Relaxed structures from a DFT study of the aqueous cleavage of the Si-B bond of SiH2(OH)-BH3⁻ (a cluster model of boron-doped silicon) by F⁻; 3 further explicit waters

They can include metastable forms and fragments. Learned potentials proposed many of the starting structures.

The reactants' complex (1 B, 1 F, 12 H, 4 O and 1 Si atoms, charge -2, singlet), relaxed in B3LYP-D4 in a continuum of water:
19
pbc="F F F"
O 0.829 0.921 -1.131
Si -0.787 1.148 -1.573
B -2.12 -0.262 -1.091
F 1.376 -0.387 1.101
O -0.816 0.568 2.207
O 3.822 0.192 1.786
O 0.141 -2.492 0.069
H 1.007 0.433 -0.288
H -1.166 2.521 -1.065
H -0.668 1.387 -3.055
H -2.306 -0.343 0.13
H -3.183 0.075 -1.632
H -1.779 -1.366 -1.538
H 0.042 0.221 1.853
H -1.45 0.333 1.505
H 2.889 -0.019 1.512
H 4.117 0.864 1.154
H 0.633 -1.735 0.476
H -0.583 -2.06 -0.421

The products' complex (1 B, 1 F, 12 H, 4 O and 1 Si atoms, charge -2, singlet), relaxed in B3LYP-D4 in a continuum of water:
19
pbc="F F F"
O 0.282 -0.163 1.534
Si 0.488 -0.222 3.103
B -0.439 0.183 -2.844
F -0.626 0.708 3.887
O 2.096 0.044 -0.439
O -1.001 1.794 0.188
O -1.066 -1.842 -0.064
H -0.266 -1.005 -2.533
H 1.785 0.339 3.571
H 0.279 -1.57 3.696
H -1.424 0.635 -2.24
H -0.638 0.261 -4.063
H 0.57 0.842 -2.552
H 1.52 0.215 -1.207
H 1.462 -0.031 0.324
H -1.039 1.414 -0.71
H -0.531 1.1 0.722
H -0.874 -1.458 -0.94
H -0.581 -1.245 0.569

An intermediate (1 B, 1 F, 12 H, 4 O and 1 Si atoms, charge -2, singlet), relaxed in B3LYP-D4 in a continuum of water:
19
pbc="F F F"
O 0.985 0.644 -0.387
Si 0.705 -0.872 -0.035
B 2.345 -2.692 0.138
F -2.424 2.561 -0.164
O -2.882 0.102 0.494
O -0.765 1.849 -2.111
O -0.172 2.505 1.25
H 2.229 -1.419 -0.125
H -0.078 -1.625 -1.04
H 0.234 -1.127 1.346
H 2.834 -3.09 -0.905
H 3.084 -2.656 1.105
H 1.251 -3.172 0.378
H -2.391 -0.033 1.317
H -2.712 1.059 0.252
H -0.089 1.389 -1.551
H -1.431 2.153 -1.443
H 0.311 1.831 0.707
H -1.036 2.592 0.774

A reactant or product on its own (1 B, 6 H, 1 O and 1 Si atoms, charge -1, singlet), relaxed in B3LYP-D4 in a continuum of water:
9
pbc="F F F"
B 1.036 -0.661 -0.185
Si -0.645 0.398 -0.329
O -1.423 0.702 1.164
H 1.518 -0.784 -1.32
H 0.787 -1.776 0.29
H 1.832 -0.053 0.545
H -1.763 -0.203 -1.136
H -0.5 1.759 -0.964
H -0.841 0.617 1.934

A reactant or product on its own (1 B and 4 H atoms, charge -1, singlet), relaxed in B3LYP-D4 in a continuum of water:
5
pbc="F F F"
B 0 0 0
H 0.099 1.12 0.529
H 1.038 -0.253 -0.634
H -0.168 -0.861 0.881
H -0.971 -0.007 -0.776
